Relaxed surfaces of IrRh2S4 (C2/m)

Miller indices refer to the conventional cell with roughly a = 12.2 Å, b = 3.5 Å, c = 6.0 Å, beta = 118.0°. A slab's termination, or an adsorbate's site, needn't be the most stable one. Unless it was free, the lattice is the bulk crystal's, which may come from another functional.

A (20-1) slab (3 Ir, 6 Rh and 12 S atoms), relaxed in r2SCAN+rVV10:
21
Lattice="3.4973 0 0 1.7486 6.2627 0 0 0 27.5057" pbc="T T F"
S 3.497 5.405 7.308
S 3.497 2.089 7.58
Rh 1.749 3.596 7.772
Ir 3.497 0.049 8.859
S 1.749 4.242 9.939
Rh 3.497 2.841 10.09
S 1.749 0.806 10.194
S 3.497 2.378 12.35
Rh 1.749 0.373 12.53
S 1.749 5.199 12.587
Ir 1.749 3.157 13.753
S 1.749 1.115 14.918
Rh 1.749 5.941 14.975
S 3.497 3.936 15.156
S 1.749 5.508 17.312
Rh 3.497 3.474 17.416
S 1.749 2.072 17.567
Ir 1.749 0.003 18.647
Rh 1.749 2.718 19.734
S 3.497 4.225 19.926
S 3.497 0.909 20.198

A (201) slab (4 Ir, 8 Rh and 16 S atoms), relaxed in r2SCAN+rVV10 with the first 14 atoms held:
28
Lattice="3.4973 0 0 1.7486 10.2512 0 0 0 25.6882" pbc="T T F"
S 3.497 6.14 10.301
S 3.497 1.43 10.544
Rh 3.497 3.807 10.786
Ir 3.497 10.22 11.278
Rh 1.749 6.381 11.771
S 1.749 8.759 12.013
S 1.749 4.049 12.256
S 1.749 0.999 13.433
S 3.497 6.54 13.675
Rh 3.497 8.917 13.917
Ir 1.749 5.078 14.41
Rh 3.497 1.24 14.902
S 3.497 3.617 15.144
S 1.749 9.158 15.387
S 3.497 0.826 7.17
S 1.749 6.494 7.471
Rh 1.749 8.759 7.742
Ir 3.497 5.185 8.287
Rh 1.749 1.173 8.645
S 1.749 3.625 8.734
S 3.497 9.139 9.102
S 1.749 6.159 16.586
S 1.749 1.422 16.954
Rh 1.749 3.874 17.043
Ir 1.749 10.113 17.401
Rh 3.497 6.539 17.946
S 3.497 8.804 18.217
S 3.497 4.221 18.518

A (20-1) slab (2 Ir, 4 Rh and 8 S atoms), relaxed in r2SCAN+rVV10:
14
Lattice="3.4973 0 0 1.7486 6.2627 0 0 0 22.3802" pbc="T T F"
S 3.497 5.363 7.225
S 3.497 2.06 7.508
Rh 1.749 3.561 7.723
Ir 3.497 0.002 8.758
S 1.749 4.225 9.909
Rh 3.497 2.81 10.02
S 1.749 0.775 10.088
S 3.497 2.382 12.292
Rh 1.749 0.347 12.36
S 1.749 5.195 12.471
Ir 1.749 3.155 13.622
Rh 1.749 5.859 14.657
S 1.749 1.097 14.872
S 3.497 4.057 15.155
